Relaxed surfaces of NbRh3Ga2 (P4/mmm)

Miller indices refer to the conventional cell with roughly a = 2.9 Å, c = 10.1 Å. A slab's termination, or an adsorbate's site, needn't be the most stable one. Unless it was free, the lattice is the bulk crystal's, which may come from another functional.

A (001) slab (4 Ga, 2 Nb and 6 Rh atoms), relaxed in RPBE with the first 6 atoms held:
12
Lattice="4.172 0 0 0 4.172 0 0 0 25.021" pbc="T T F"
Ga 0 0 10.636
Ga 2.086 2.086 10.636
Rh 2.086 0 12.209
Rh 0 2.086 12.209
Nb 0 0 14.134
Nb 2.086 2.086 14.134
Ga 0 0 7.664
Rh 2.086 0 9.109
Rh 0 2.086 9.109
Rh 2.086 0 15.933
Rh 0 2.086 15.933
Ga 2.086 2.086 17.407

A (001) slab (4 Ga, 2 Nb and 6 Rh atoms), relaxed in RPBE with the first 7 atoms held:
12
Lattice="4.172 0 0 0 4.172 0 0 0 25.021" pbc="T T F"
Ga 2.086 2.086 6.364
Rh 2.086 0 7.838
Rh 0 2.086 7.838
Nb 0 0 9.637
Nb 2.086 2.086 9.637
Rh 2.086 0 11.562
Rh 0 2.086 11.562
Ga 0 0 13.124
Ga 2.086 2.086 13.244
Rh 2.086 0 14.707
Rh 0 2.086 14.707
Ga 0 0 16.142

A (001) slab with H added as an adsorbate (8 Ga, 1 H, 4 Nb and 12 Rh atoms), relaxed in RPBE with the first 18 atoms held:
25
Lattice="4.172 4.172 0 -4.172 4.172 0 0 0 25.021" pbc="T T F"
Ga 0 0 6.414
Ga 0 4.172 6.414
Rh 0 2.086 7.859
Rh -2.086 4.172 7.859
Rh 2.086 4.172 7.859
Rh 0 6.258 7.859
Ga 0 0 9.386
Ga -2.086 2.086 9.386
Ga 2.086 2.086 9.386
Ga 0 4.172 9.386
Rh 0 2.086 10.959
Rh -2.086 4.172 10.959
Rh 2.086 4.172 10.959
Rh 0 6.258 10.959
Nb 0 0 12.884
Nb -2.086 2.086 12.884
Nb 2.086 2.086 12.884
Nb 0 4.172 12.884
Rh 2.073 4.171 14.721
Rh -0.001 6.245 14.721
Rh -0.003 2.089 14.754
Rh -2.083 4.169 14.754
H 0.176 0.176 14.967
Ga 2.103 2.103 16.209
Ga 2.074 6.246 16.208

A (001) slab with H added as an adsorbate (8 Ga, 1 H, 4 Nb and 12 Rh atoms), relaxed in RPBE with the first 18 atoms held:
25
Lattice="4.172 4.172 0 -4.172 4.172 0 0 0 25.021" pbc="T T F"
Ga 0 0 6.414
Ga 0 4.172 6.414
Rh 0 2.086 7.859
Rh -2.086 4.172 7.859
Rh 2.086 4.172 7.859
Rh 0 6.258 7.859
Ga 0 0 9.386
Ga -2.086 2.086 9.386
Ga 2.086 2.086 9.386
Ga 0 4.172 9.386
Rh 0 2.086 10.959
Rh -2.086 4.172 10.959
Rh 2.086 4.172 10.959
Rh 0 6.258 10.959
Nb 0 0 12.884
Nb -2.086 2.086 12.884
Nb 2.086 2.086 12.884
Nb 0 4.172 12.884
Rh 0 2.085 14.739
Rh -2.087 4.172 14.739
Rh 2.087 4.172 14.739
Rh 0 6.259 14.739
H 0 0 14.978
Ga -2.086 2.086 16.21
Ga 2.086 2.086 16.21

A (001) slab with H added as an adsorbate (8 Ga, 1 H, 4 Nb and 12 Rh atoms), relaxed in RPBE with the first 18 atoms held:
25
Lattice="4.172 4.172 0 -4.172 4.172 0 0 0 25.021" pbc="T T F"
Ga 0 0 6.414
Ga 0 4.172 6.414
Rh 0 2.086 7.859
Rh -2.086 4.172 7.859
Rh 2.086 4.172 7.859
Rh 0 6.258 7.859
Ga 0 0 9.386
Ga -2.086 2.086 9.386
Ga 2.086 2.086 9.386
Ga 0 4.172 9.386
Rh 0 2.086 10.959
Rh -2.086 4.172 10.959
Rh 2.086 4.172 10.959
Rh 0 6.258 10.959
Nb 0 0 12.884
Nb -2.086 2.086 12.884
Nb 2.086 2.086 12.884
Nb 0 4.172 12.884
Rh 0 2.086 14.677
Rh 2.086 4.172 14.687
Rh 0 6.258 14.677
Rh -2.086 4.172 14.752
Ga 2.086 2.117 16.164
Ga 2.086 6.229 16.169
H -2.086 4.178 16.433

A (001) slab (8 Ga, 4 Nb and 12 Rh atoms), relaxed in RPBE with the first 18 atoms held:
24
Lattice="4.172 4.172 0 -4.172 4.172 0 0 0 25.021" pbc="T T F"
Ga 0 0 6.414
Ga 0 4.172 6.414
Rh 0 2.086 7.859
Rh -2.086 4.172 7.859
Rh 2.086 4.172 7.859
Rh 0 6.258 7.859
Ga 0 0 9.386
Ga -2.086 2.086 9.386
Ga 2.086 2.086 9.386
Ga 0 4.172 9.386
Rh 0 2.086 10.959
Rh -2.086 4.172 10.959
Rh 2.086 4.172 10.959
Rh 0 6.258 10.959
Nb 0 0 12.884
Nb -2.086 2.086 12.884
Nb 2.086 2.086 12.884
Nb 0 4.172 12.884
Rh -0.001 2.084 14.682
Rh -2.088 4.171 14.682
Rh 2.086 4.171 14.681
Rh -0.001 6.258 14.681
Ga 2.087 2.087 16.15
Ga 2.085 6.257 16.151
